Relaxed surfaces of Zr2P (P-62m)

Miller indices refer to the conventional cell with roughly a = 7.2 Å, c = 3.7 Å. A slab's termination, or an adsorbate's site, needn't be the most stable one. Unless it was free, the lattice is the bulk crystal's, which may come from another functional.

A (10-10) slab (9 P and 18 Zr atoms), relaxed in r2SCAN:
27
Lattice="3.7746 0 0 0 7.1648 0 0 0 32.493" pbc="T T F"
Zr 0 5.543 7.721
Zr 1.887 0.968 8.187
P 1.887 3.594 8.199
P 0 0.146 9.795
Zr 0 2.908 10.104
Zr 1.887 5.458 10.087
Zr 1.887 0.85 11.567
P 1.887 3.546 12.093
Zr 0 5.671 12.606
Zr 0 2.099 13.711
P 1.887 0.005 14.183
Zr 1.887 4.488 14.659
Zr 1.887 1.761 16.247
P 0 3.578 16.247
Zr 0 6.504 16.247
Zr 1.887 4.488 17.834
P 1.887 0.005 18.311
Zr 0 2.099 18.782
Zr 0 5.671 19.887
P 1.887 3.546 20.4
Zr 1.887 0.85 20.926
Zr 0 2.908 22.389
Zr 1.887 5.458 22.406
P 0 0.146 22.698
Zr 1.887 0.968 24.306
P 1.887 3.594 24.294
Zr 0 5.543 24.772

A (11-21) slab (12 P and 24 Zr atoms), relaxed in r2SCAN with the first 18 atoms held:
36
Lattice="8.0983 0 0 -1.4102 7.9746 0 0 0 24.0945" pbc="T T F"
Zr 0.075 0.089 10.119
P 1.759 2.098 10.098
Zr 4.817 5.743 10.568
Zr 4.248 2.614 10.738
Zr 1.834 4.639 10.738
Zr 7.261 2.957 11.163
Zr 1.647 7.665 11.163
P 5.808 0.488 11.398
P -0.531 5.805 11.398
Zr 1.834 2.187 12.717
P 3.519 4.195 12.697
Zr 6.576 7.841 13.167
Zr 6.008 4.712 13.336
Zr 3.594 6.736 13.336
Zr 4.817 1.788 13.761
Zr 0.922 5.055 13.761
P 7.568 2.586 13.996
P 1.229 7.902 13.996
P 6.673 7.956 7.442
Zr 5.059 6.032 7.548
Zr 2.516 0.56 8.089
Zr 0.114 2.575 8.089
Zr 3.067 3.657 8.164
Zr 5.566 0.819 8.739
Zr -0.163 5.623 8.739
P 5.835 3.723 8.752
P 2.651 6.394 8.752
Zr 3.486 4.157 15.399
Zr 1.577 1.88 15.706
P 5.104 6.086 15.685
Zr 6.729 0.731 15.915
Zr -0.452 6.753 15.915
Zr 6.667 3.777 16.172
Zr 2.559 7.223 16.172
P 4.446 1.944 16.479
P 1.14 4.716 16.479

A (11-20) slab (9 P and 18 Zr atoms), relaxed in r2SCAN with the first 9 atoms held:
27
Lattice="3.7746 0 0 0 12.4099 0 0 0 24.9275" pbc="T T F"
Zr 0 2.542 11.082
Zr 0 9.868 11.082
Zr 1.887 0 11.434
Zr 1.887 4.63 12.288
Zr 1.887 7.78 12.288
P 1.887 2.068 13.197
P 0 6.205 13.197
P 1.887 10.342 13.197
Zr 0 0 13.845
Zr 1.887 6.205 7.749
Zr 0 3.893 7.77
Zr 0 8.517 7.77
Zr 1.887 1.653 8.578
Zr 1.887 10.757 8.578
P 0 0 9.616
P 1.887 4.16 9.651
P 1.887 8.25 9.651
Zr 0 6.205 10.263
Zr 0 3.648 14.589
Zr 0 8.762 14.589
Zr 1.887 6.205 14.956
Zr 1.887 1.646 16.045
Zr 1.887 10.764 16.045
P 0 0 16.594
P 1.887 4.234 16.658
P 1.887 8.176 16.658
Zr 0 6.205 17.227

A (21-30) slab (15 P and 30 Zr atoms), relaxed in r2SCAN with the first 14 atoms held:
45
Lattice="3.7746 0 0 0 18.9564 0 0 0 25.9445" pbc="T T F"
Zr 0 9.968 10.985
P 0 0 11.409
P 1.887 14.894 12.19
Zr 0 2.773 12.369
Zr 1.887 8.145 12.563
P 1.887 10.832 12.972
Zr 1.887 0.344 13.195
Zr 1.887 5.051 13.159
Zr 0 12.986 13.217
Zr 0 16.738 13.33
P 0 6.77 13.754
P 1.887 2.708 14.536
Zr 0 9.543 14.715
Zr 1.887 14.915 14.908
P 1.887 1.37 7.745
Zr 1.887 13.728 7.84
Zr 0 8.062 7.97
Zr 1.887 5.8 8.311
Zr 1.887 10.419 8.334
P 1.887 16.224 8.454
Zr 0 18.505 8.614
Zr 0 3.248 8.696
P 0 12.265 9.007
P 1.887 8.118 9.858
Zr 0 14.9 10.039
Zr 1.887 1.428 10.319
P 1.887 4.131 10.568
Zr 0 6.199 10.835
Zr 1.887 12.49 10.814
Zr 1.887 17.259 10.859
P 1.887 17.684 15.376
Zr 1.887 7.175 15.524
Zr 1.887 11.861 15.541
Zr 0 0.838 15.586
Zr 0 4.564 15.603
P 0 13.576 16.283
Zr 0 16.311 16.814
P 1.887 9.458 16.96
Zr 1.887 2.803 17.461
P 1.887 5.462 17.505
Zr 0 7.561 17.792
Zr 0 11.306 17.82
Zr 1.887 18.458 18.006
Zr 1.887 13.998 18.082
P 0 1.241 18.282
